Relaxed structures from a DFT study of OH adsorbed on Ir(111) precovered with 7.8 CH per nm²

They can include metastable forms and reference structures, such as a clean host or a free molecule. Learned potentials proposed many of the starting structures, and made any amorphous part.

A slab (C8H9Ir96O), relaxed in rev-vdW-DF2 with the first 64 atoms held:
114
Lattice="10.9144 0 0 -5.4572 9.4522 0 0 0 27.5" pbc="T T F"
Ir 1.364 0.788 6
Ir 4.093 0.788 6
Ir 6.822 0.788 6
Ir 9.55 0.788 6
Ir 0 3.151 6
Ir 2.729 3.151 6
Ir 5.457 3.151 6
Ir 8.186 3.151 6
Ir -1.364 5.514 6
Ir 1.364 5.514 6
Ir 4.093 5.514 6
Ir 6.822 5.514 6
Ir -2.729 7.877 6
Ir 0 7.877 6
Ir 2.729 7.877 6
Ir 5.457 7.877 6
Ir 0 0 8.228
Ir 2.729 0 8.228
Ir 5.457 0 8.228
Ir 8.186 0 8.228
Ir -1.364 2.363 8.228
Ir 1.364 2.363 8.228
Ir 4.093 2.363 8.228
Ir 6.822 2.363 8.228
Ir -2.729 4.726 8.228
Ir 0 4.726 8.228
Ir 2.729 4.726 8.228
Ir 5.457 4.726 8.228
Ir -4.093 7.089 8.228
Ir -1.364 7.089 8.228
Ir 1.364 7.089 8.228
Ir 4.093 7.089 8.228
Ir 0 1.575 10.456
Ir 2.729 1.575 10.456
Ir 5.457 1.575 10.456
Ir 8.186 1.575 10.456
Ir -1.364 3.938 10.456
Ir 1.364 3.938 10.456
Ir 4.093 3.938 10.456
Ir 6.822 3.938 10.456
Ir -2.729 6.301 10.456
Ir 0 6.301 10.456
Ir 2.729 6.301 10.456
Ir 5.457 6.301 10.456
Ir -4.093 8.665 10.456
Ir -1.364 8.665 10.456
Ir 1.364 8.665 10.456
Ir 4.093 8.665 10.456
Ir 1.364 0.788 12.684
Ir 4.093 0.788 12.684
Ir 6.822 0.788 12.684
Ir 9.55 0.788 12.684
Ir 0 3.151 12.684
Ir 2.729 3.151 12.684
Ir 5.457 3.151 12.684
Ir 8.186 3.151 12.684
Ir -1.364 5.514 12.684
Ir 1.364 5.514 12.684
Ir 4.093 5.514 12.684
Ir 6.822 5.514 12.684
Ir -2.729 7.877 12.684
Ir 0 7.877 12.684
Ir 2.729 7.877 12.684
Ir 5.457 7.877 12.684
Ir 2.739 0.008 14.906
Ir -1.358 2.364 14.925
Ir 1.365 2.368 14.869
Ir 4.104 2.359 14.869
Ir 6.82 2.369 14.925
Ir -2.721 4.719 14.911
Ir 0.002 4.728 14.879
Ir 5.455 4.718 14.874
Ir -4.092 7.094 14.894
Ir -1.37 7.087 14.867
Ir 4.081 7.08 14.938
Ir 0.006 9.442 14.869
Ir 2.715 9.45 14.863
Ir -5.448 9.451 14.884
Ir 2.734 4.724 14.969
Ir 1.376 7.071 14.951
Ir 5.439 1.526 17.127
Ir 0.05 1.563 17.123
Ir -2.705 6.338 17.125
Ir -4.12 8.644 17.149
Ir -1.337 8.68 17.137
Ir 1.402 8.705 17.115
Ir 2.74 1.542 17.232
Ir 1.368 3.948 17.226
Ir 4.141 3.952 17.21
Ir 0.019 6.322 17.241
Ir 2.713 6.278 17.178
Ir 5.491 6.328 17.215
Ir 4.129 8.691 17.214
Ir 8.193 1.595 17.251
Ir -1.384 3.917 17.258
Ir 6.873 3.959 17.26
C 4.167 2.318 18.439
C -1.423 7.157 18.424
C 1.322 2.311 18.451
C 0 4.737 18.494
C 5.484 4.781 18.497
C 5.489 7.906 18.499
C 2.708 9.412 18.468
C 8.193 3.142 18.563
O 2.816 6.369 19.179
H 1.278 2.327 19.548
H 4.216 2.338 19.535
H 1.895 6.329 19.497
H -1.488 7.152 19.52
H -0.011 4.708 19.592
H 5.437 4.784 19.593
H 5.489 7.909 19.595
H 2.68 9.334 19.562
H 8.197 3.142 19.659

A slab (C8H9Ir96O), relaxed in rev-vdW-DF2 with the first 64 atoms held:
114
Lattice="10.9144 0 0 -5.4572 9.4522 0 0 0 27.5" pbc="T T F"
Ir 1.364 0.788 6
Ir 4.093 0.788 6
Ir 6.822 0.788 6
Ir 9.55 0.788 6
Ir 0 3.151 6
Ir 2.729 3.151 6
Ir 5.457 3.151 6
Ir 8.186 3.151 6
Ir -1.364 5.514 6
Ir 1.364 5.514 6
Ir 4.093 5.514 6
Ir 6.822 5.514 6
Ir -2.729 7.877 6
Ir 0 7.877 6
Ir 2.729 7.877 6
Ir 5.457 7.877 6
Ir 0 0 8.228
Ir 2.729 0 8.228
Ir 5.457 0 8.228
Ir 8.186 0 8.228
Ir -1.364 2.363 8.228
Ir 1.364 2.363 8.228
Ir 4.093 2.363 8.228
Ir 6.822 2.363 8.228
Ir -2.729 4.726 8.228
Ir 0 4.726 8.228
Ir 2.729 4.726 8.228
Ir 5.457 4.726 8.228
Ir -4.093 7.089 8.228
Ir -1.364 7.089 8.228
Ir 1.364 7.089 8.228
Ir 4.093 7.089 8.228
Ir 0 1.575 10.456
Ir 2.729 1.575 10.456
Ir 5.457 1.575 10.456
Ir 8.186 1.575 10.456
Ir -1.364 3.938 10.456
Ir 1.364 3.938 10.456
Ir 4.093 3.938 10.456
Ir 6.822 3.938 10.456
Ir -2.729 6.301 10.456
Ir 0 6.301 10.456
Ir 2.729 6.301 10.456
Ir 5.457 6.301 10.456
Ir -4.093 8.665 10.456
Ir -1.364 8.665 10.456
Ir 1.364 8.665 10.456
Ir 4.093 8.665 10.456
Ir 1.364 0.788 12.684
Ir 4.093 0.788 12.684
Ir 6.822 0.788 12.684
Ir 9.55 0.788 12.684
Ir 0 3.151 12.684
Ir 2.729 3.151 12.684
Ir 5.457 3.151 12.684
Ir 8.186 3.151 12.684
Ir -1.364 5.514 12.684
Ir 1.364 5.514 12.684
Ir 4.093 5.514 12.684
Ir 6.822 5.514 12.684
Ir -2.729 7.877 12.684
Ir 0 7.877 12.684
Ir 2.729 7.877 12.684
Ir 5.457 7.877 12.684
Ir 2.737 0.005 14.911
Ir -1.353 2.361 14.927
Ir 1.357 2.366 14.87
Ir 4.104 2.357 14.898
Ir 6.839 2.369 14.909
Ir -2.721 4.722 14.921
Ir 0.003 4.728 14.883
Ir 2.724 4.729 14.945
Ir 5.447 4.719 14.867
Ir -4.085 7.09 14.884
Ir -1.367 7.079 14.87
Ir 1.381 7.064 14.949
Ir 4.087 7.083 14.937
Ir -5.45 9.446 14.887
Ir 2.716 9.45 14.866
Ir 0.01 9.45 14.896
Ir 5.419 1.539 17.142
Ir 0.078 1.562 17.123
Ir 4.163 3.969 17.112
Ir -2.687 6.348 17.12
Ir -4.147 8.614 17.134
Ir 1.436 8.68 17.11
Ir 2.773 1.557 17.239
Ir -1.385 3.91 17.245
Ir 1.407 3.922 17.24
Ir 6.856 3.92 17.249
Ir 0.022 6.318 17.229
Ir 2.705 6.274 17.174
Ir 5.509 6.303 17.226
Ir -1.343 8.686 17.238
Ir 4.134 8.68 17.228
Ir 8.2 1.583 17.252
C 4.159 0.808 18.52
C 1.364 2.293 18.471
C 0.011 4.722 18.475
C 5.428 4.709 18.477
C -1.408 7.095 18.464
C 5.487 7.879 18.508
C 2.71 9.401 18.476
C 8.196 3.135 18.555
O 2.851 6.339 19.171
H 2.202 5.697 19.513
H 4.195 0.828 19.615
H 1.291 2.28 19.566
H -0.025 4.711 19.573
H 5.35 4.718 19.572
H -1.447 7.032 19.56
H 5.496 7.883 19.604
H 2.671 9.32 19.569
H 8.196 3.14 19.652

A slab (C8H9Ir96O), relaxed in rev-vdW-DF2 with the first 64 atoms held:
114
Lattice="10.9144 0 0 -5.4572 9.4522 0 0 0 27.5" pbc="T T F"
Ir 1.364 0.788 6
Ir 4.093 0.788 6
Ir 6.822 0.788 6
Ir 9.55 0.788 6
Ir 0 3.151 6
Ir 2.729 3.151 6
Ir 5.457 3.151 6
Ir 8.186 3.151 6
Ir -1.364 5.514 6
Ir 1.364 5.514 6
Ir 4.093 5.514 6
Ir 6.822 5.514 6
Ir -2.729 7.877 6
Ir 0 7.877 6
Ir 2.729 7.877 6
Ir 5.457 7.877 6
Ir 0 0 8.228
Ir 2.729 0 8.228
Ir 5.457 0 8.228
Ir 8.186 0 8.228
Ir -1.364 2.363 8.228
Ir 1.364 2.363 8.228
Ir 4.093 2.363 8.228
Ir 6.822 2.363 8.228
Ir -2.729 4.726 8.228
Ir 0 4.726 8.228
Ir 2.729 4.726 8.228
Ir 5.457 4.726 8.228
Ir -4.093 7.089 8.228
Ir -1.364 7.089 8.228
Ir 1.364 7.089 8.228
Ir 4.093 7.089 8.228
Ir 0 1.575 10.456
Ir 2.729 1.575 10.456
Ir 5.457 1.575 10.456
Ir 8.186 1.575 10.456
Ir -1.364 3.938 10.456
Ir 1.364 3.938 10.456
Ir 4.093 3.938 10.456
Ir 6.822 3.938 10.456
Ir -2.729 6.301 10.456
Ir 0 6.301 10.456
Ir 2.729 6.301 10.456
Ir 5.457 6.301 10.456
Ir -4.093 8.665 10.456
Ir -1.364 8.665 10.456
Ir 1.364 8.665 10.456
Ir 4.093 8.665 10.456
Ir 1.364 0.788 12.684
Ir 4.093 0.788 12.684
Ir 6.822 0.788 12.684
Ir 9.55 0.788 12.684
Ir 0 3.151 12.684
Ir 2.729 3.151 12.684
Ir 5.457 3.151 12.684
Ir 8.186 3.151 12.684
Ir -1.364 5.514 12.684
Ir 1.364 5.514 12.684
Ir 4.093 5.514 12.684
Ir 6.822 5.514 12.684
Ir -2.729 7.877 12.684
Ir 0 7.877 12.684
Ir 2.729 7.877 12.684
Ir 5.457 7.877 12.684
Ir 2.738 -0.001 14.879
Ir 5.456 0.005 14.879
Ir -1.354 2.352 14.905
Ir 1.379 2.354 14.9
Ir 4.103 2.36 14.884
Ir 6.826 2.37 14.908
Ir -2.733 4.741 14.924
Ir 0.003 4.73 14.918
Ir 2.746 4.715 14.91
Ir 5.451 4.721 14.875
Ir -4.085 7.08 14.94
Ir -1.396 7.08 14.896
Ir 1.379 7.087 14.893
Ir 4.101 7.093 14.898
Ir 2.721 9.449 14.875
Ir 5.454 9.451 14.895
Ir 5.463 1.541 17.125
Ir 0.058 1.623 17.131
Ir 2.692 6.257 17.127
Ir -1.299 8.612 17.128
Ir 2.739 1.558 17.227
Ir 8.184 1.569 17.245
Ir 4.121 3.943 17.227
Ir 6.864 3.938 17.198
Ir -2.627 6.277 17.17
Ir 0.023 6.338 17.183
Ir 5.452 6.327 17.198
Ir -4.113 8.656 17.192
Ir 1.381 8.689 17.153
Ir 4.118 8.658 17.233
Ir -1.367 3.894 17.306
Ir 1.354 3.958 17.301
C 4.165 2.32 18.434
C -2.671 9.347 18.411
C 0.028 3.054 18.524
C 8.119 3.126 18.542
C 5.516 4.771 18.466
C 1.371 5.627 18.488
C 5.484 7.868 18.518
C 2.7 9.413 18.483
O -2.723 6.349 19.172
H 4.243 2.273 19.529
H -1.861 6.027 19.5
H -2.603 9.288 19.505
H 0.005 2.98 19.619
H 8.101 3.136 19.639
H 5.556 4.764 19.562
H 1.384 5.672 19.585
H 5.525 7.85 19.613
H 2.655 9.392 19.579

A slab (C8H9Ir96O), relaxed in rev-vdW-DF2 with the first 64 atoms held:
114
Lattice="10.9144 0 0 -5.4572 9.4522 0 0 0 27.5" pbc="T T F"
Ir 1.364 0.788 6
Ir 4.093 0.788 6
Ir 6.822 0.788 6
Ir 9.55 0.788 6
Ir 0 3.151 6
Ir 2.729 3.151 6
Ir 5.457 3.151 6
Ir 8.186 3.151 6
Ir -1.364 5.514 6
Ir 1.364 5.514 6
Ir 4.093 5.514 6
Ir 6.822 5.514 6
Ir -2.729 7.877 6
Ir 0 7.877 6
Ir 2.729 7.877 6
Ir 5.457 7.877 6
Ir 0 0 8.228
Ir 2.729 0 8.228
Ir 5.457 0 8.228
Ir 8.186 0 8.228
Ir -1.364 2.363 8.228
Ir 1.364 2.363 8.228
Ir 4.093 2.363 8.228
Ir 6.822 2.363 8.228
Ir -2.729 4.726 8.228
Ir 0 4.726 8.228
Ir 2.729 4.726 8.228
Ir 5.457 4.726 8.228
Ir -4.093 7.089 8.228
Ir -1.364 7.089 8.228
Ir 1.364 7.089 8.228
Ir 4.093 7.089 8.228
Ir 0 1.575 10.456
Ir 2.729 1.575 10.456
Ir 5.457 1.575 10.456
Ir 8.186 1.575 10.456
Ir -1.364 3.938 10.456
Ir 1.364 3.938 10.456
Ir 4.093 3.938 10.456
Ir 6.822 3.938 10.456
Ir -2.729 6.301 10.456
Ir 0 6.301 10.456
Ir 2.729 6.301 10.456
Ir 5.457 6.301 10.456
Ir -4.093 8.665 10.456
Ir -1.364 8.665 10.456
Ir 1.364 8.665 10.456
Ir 4.093 8.665 10.456
Ir 1.364 0.788 12.684
Ir 4.093 0.788 12.684
Ir 6.822 0.788 12.684
Ir 9.55 0.788 12.684
Ir 0 3.151 12.684
Ir 2.729 3.151 12.684
Ir 5.457 3.151 12.684
Ir 8.186 3.151 12.684
Ir -1.364 5.514 12.684
Ir 1.364 5.514 12.684
Ir 4.093 5.514 12.684
Ir 6.822 5.514 12.684
Ir -2.729 7.877 12.684
Ir 0 7.877 12.684
Ir 2.729 7.877 12.684
Ir 5.457 7.877 12.684
Ir -0.001 0.001 14.869
Ir 2.719 0.005 14.928
Ir 5.469 0 14.887
Ir 8.185 0.002 14.88
Ir 1.362 2.363 14.867
Ir 4.107 2.352 14.883
Ir 6.838 2.367 14.903
Ir -0.003 4.726 14.878
Ir 2.723 4.726 14.939
Ir 5.449 4.731 14.872
Ir 8.191 4.71 14.904
Ir -4.078 7.082 14.885
Ir -1.361 7.079 14.885
Ir 1.402 7.068 14.921
Ir 4.092 7.096 14.943
Ir -1.341 2.35 14.95
Ir 5.414 1.521 17.117
Ir 4.132 3.94 17.121
Ir 0.016 6.33 17.132
Ir 5.474 6.265 17.129
Ir -2.704 6.368 17.116
Ir 1.35 8.639 17.133
Ir 0.061 1.54 17.227
Ir 2.78 1.618 17.244
Ir 8.164 1.609 17.229
Ir -1.399 3.945 17.234
Ir 1.374 3.94 17.203
Ir 6.844 3.926 17.245
Ir 2.725 6.299 17.163
Ir -4.105 8.6 17.248
Ir 4.093 8.657 17.223
Ir -1.36 8.662 17.31
C -0.008 4.826 18.434
C 5.405 4.752 18.438
C 2.628 9.428 18.441
C 4.162 0.856 18.519
C 1.413 2.39 18.494
C 8.187 3.153 18.547
C -2.751 7.784 18.52
C 5.465 9.406 18.502
O 2.769 6.216 19.165
H 3.32 6.972 19.443
H 5.301 4.79 19.531
H 0.044 4.865 19.53
H 2.6 9.417 19.539
H 4.192 0.894 19.615
H 1.381 2.396 19.591
H 8.184 3.151 19.643
H -2.765 7.739 19.616
H -5.452 9.446 19.599

A slab (C8H9Ir96O), relaxed in rev-vdW-DF2 with the first 64 atoms held:
114
Lattice="10.9144 0 0 -5.4572 9.4522 0 0 0 27.5" pbc="T T F"
Ir 1.364 0.788 6
Ir 4.093 0.788 6
Ir 6.822 0.788 6
Ir 9.55 0.788 6
Ir 0 3.151 6
Ir 2.729 3.151 6
Ir 5.457 3.151 6
Ir 8.186 3.151 6
Ir -1.364 5.514 6
Ir 1.364 5.514 6
Ir 4.093 5.514 6
Ir 6.822 5.514 6
Ir -2.729 7.877 6
Ir 0 7.877 6
Ir 2.729 7.877 6
Ir 5.457 7.877 6
Ir 0 0 8.228
Ir 2.729 0 8.228
Ir 5.457 0 8.228
Ir 8.186 0 8.228
Ir -1.364 2.363 8.228
Ir 1.364 2.363 8.228
Ir 4.093 2.363 8.228
Ir 6.822 2.363 8.228
Ir -2.729 4.726 8.228
Ir 0 4.726 8.228
Ir 2.729 4.726 8.228
Ir 5.457 4.726 8.228
Ir -4.093 7.089 8.228
Ir -1.364 7.089 8.228
Ir 1.364 7.089 8.228
Ir 4.093 7.089 8.228
Ir 0 1.575 10.456
Ir 2.729 1.575 10.456
Ir 5.457 1.575 10.456
Ir 8.186 1.575 10.456
Ir -1.364 3.938 10.456
Ir 1.364 3.938 10.456
Ir 4.093 3.938 10.456
Ir 6.822 3.938 10.456
Ir -2.729 6.301 10.456
Ir 0 6.301 10.456
Ir 2.729 6.301 10.456
Ir 5.457 6.301 10.456
Ir -4.093 8.665 10.456
Ir -1.364 8.665 10.456
Ir 1.364 8.665 10.456
Ir 4.093 8.665 10.456
Ir 1.364 0.788 12.684
Ir 4.093 0.788 12.684
Ir 6.822 0.788 12.684
Ir 9.55 0.788 12.684
Ir 0 3.151 12.684
Ir 2.729 3.151 12.684
Ir 5.457 3.151 12.684
Ir 8.186 3.151 12.684
Ir -1.364 5.514 12.684
Ir 1.364 5.514 12.684
Ir 4.093 5.514 12.684
Ir 6.822 5.514 12.684
Ir -2.729 7.877 12.684
Ir 0 7.877 12.684
Ir 2.729 7.877 12.684
Ir 5.457 7.877 12.684
Ir 1.378 2.363 14.898
Ir 4.099 2.365 14.9
Ir 6.827 2.367 14.914
Ir 9.54 2.37 14.867
Ir -2.722 4.729 14.895
Ir -0.015 4.716 14.915
Ir 2.72 4.727 14.866
Ir 5.464 4.726 14.911
Ir -4.088 7.08 14.882
Ir -1.361 7.078 14.898
Ir 1.35 7.086 14.903
Ir 4.102 7.098 14.909
Ir -2.706 9.444 14.91
Ir 0.014 9.446 14.873
Ir 2.755 9.439 14.898
Ir -5.457 9.451 14.931
Ir 8.246 1.543 17.109
Ir 1.395 3.968 17.144
Ir 0.026 6.28 17.139
Ir 5.47 6.347 17.107
Ir 1.406 8.687 17.148
Ir 2.687 1.542 17.153
Ir 0.047 1.577 17.218
Ir 5.464 1.607 17.222
Ir 4.107 3.931 17.238
Ir 6.79 3.91 17.236
Ir 2.738 6.31 17.157
Ir 4.019 8.609 17.178
Ir -4.088 8.7 17.223
Ir -1.316 8.694 17.231
Ir -1.329 3.908 17.25
Ir -2.727 6.298 17.311
C 5.567 0.026 18.46
C 1.4 0.811 18.514
C 9.539 2.252 18.458
C 5.444 3.149 18.541
C 8.166 4.643 18.499
C 2.697 4.77 18.451
C -1.235 7.091 18.456
C 6.682 7.136 18.471
O 4.131 8.676 19.186
H 2.645 4.789 19.547
H 3.366 8.165 19.512
H 1.397 0.814 19.61
H 9.474 2.191 19.552
H 5.445 3.138 19.637
H 8.172 4.616 19.596
H -1.161 7.085 19.552
H 6.607 7.137 19.566
H 0.141 9.432 19.557

A slab (C8H8Ir96), relaxed in rev-vdW-DF2 with the first 64 atoms held:
112
Lattice="10.9144 0 0 -5.4572 9.4522 0 0 0 27.5" pbc="T T F"
Ir 1.364 0.788 6
Ir 4.093 0.788 6
Ir 6.822 0.788 6
Ir 9.55 0.788 6
Ir 0 3.151 6
Ir 2.729 3.151 6
Ir 5.457 3.151 6
Ir 8.186 3.151 6
Ir -1.364 5.514 6
Ir 1.364 5.514 6
Ir 4.093 5.514 6
Ir 6.822 5.514 6
Ir -2.729 7.877 6
Ir 0 7.877 6
Ir 2.729 7.877 6
Ir 5.457 7.877 6
Ir 0 0 8.228
Ir 2.729 0 8.228
Ir 5.457 0 8.228
Ir 8.186 0 8.228
Ir -1.364 2.363 8.228
Ir 1.364 2.363 8.228
Ir 4.093 2.363 8.228
Ir 6.822 2.363 8.228
Ir -2.729 4.726 8.228
Ir 0 4.726 8.228
Ir 2.729 4.726 8.228
Ir 5.457 4.726 8.228
Ir -4.093 7.089 8.228
Ir -1.364 7.089 8.228
Ir 1.364 7.089 8.228
Ir 4.093 7.089 8.228
Ir 0 1.575 10.456
Ir 2.729 1.575 10.456
Ir 5.457 1.575 10.456
Ir 8.186 1.575 10.456
Ir -1.364 3.938 10.456
Ir 1.364 3.938 10.456
Ir 4.093 3.938 10.456
Ir 6.822 3.938 10.456
Ir -2.729 6.301 10.456
Ir 0 6.301 10.456
Ir 2.729 6.301 10.456
Ir 5.457 6.301 10.456
Ir -4.093 8.665 10.456
Ir -1.364 8.665 10.456
Ir 1.364 8.665 10.456
Ir 4.093 8.665 10.456
Ir 1.364 0.788 12.684
Ir 4.093 0.788 12.684
Ir 6.822 0.788 12.684
Ir 9.55 0.788 12.684
Ir 0 3.151 12.684
Ir 2.729 3.151 12.684
Ir 5.457 3.151 12.684
Ir 8.186 3.151 12.684
Ir -1.364 5.514 12.684
Ir 1.364 5.514 12.684
Ir 4.093 5.514 12.684
Ir 6.822 5.514 12.684
Ir -2.729 7.877 12.684
Ir 0 7.877 12.684
Ir 2.729 7.877 12.684
Ir 5.457 7.877 12.684
Ir 2.736 0.005 14.915
Ir 5.467 0 14.904
Ir -1.354 2.362 14.928
Ir 1.355 2.365 14.873
Ir 4.104 2.359 14.907
Ir 6.837 2.368 14.91
Ir -2.722 4.726 14.923
Ir 0.003 4.727 14.885
Ir 2.722 4.718 14.904
Ir 5.448 4.72 14.873
Ir -4.088 7.089 14.893
Ir -1.369 7.078 14.873
Ir 1.365 7.076 14.906
Ir 4.093 7.088 14.921
Ir -5.453 9.446 14.895
Ir 2.718 9.451 14.871
Ir 5.421 1.54 17.145
Ir 0.078 1.568 17.125
Ir 4.147 3.987 17.131
Ir -2.682 6.349 17.122
Ir 2.705 6.269 17.061
Ir -4.149 8.615 17.137
Ir 1.443 8.66 17.13
Ir 2.772 1.558 17.242
Ir 8.2 1.584 17.248
Ir -1.38 3.915 17.25
Ir 6.855 3.924 17.245
Ir -1.344 8.688 17.242
Ir 1.422 3.941 17.26
Ir 0.045 6.324 17.255
Ir 5.487 6.307 17.263
Ir 4.124 8.666 17.263
C 4.16 0.812 18.522
C 1.362 2.294 18.473
C 0.011 4.72 18.487
C 5.439 4.691 18.494
C -1.411 7.096 18.469
C 5.504 7.893 18.533
C 2.698 9.425 18.493
C 8.196 3.138 18.552
H 4.194 0.831 19.618
H 1.293 2.284 19.569
H 8.192 3.141 19.649
H -0.004 4.711 19.585
H 5.397 4.661 19.59
H -1.453 7.035 19.565
H 5.555 7.923 19.628
H 2.649 9.4 19.589
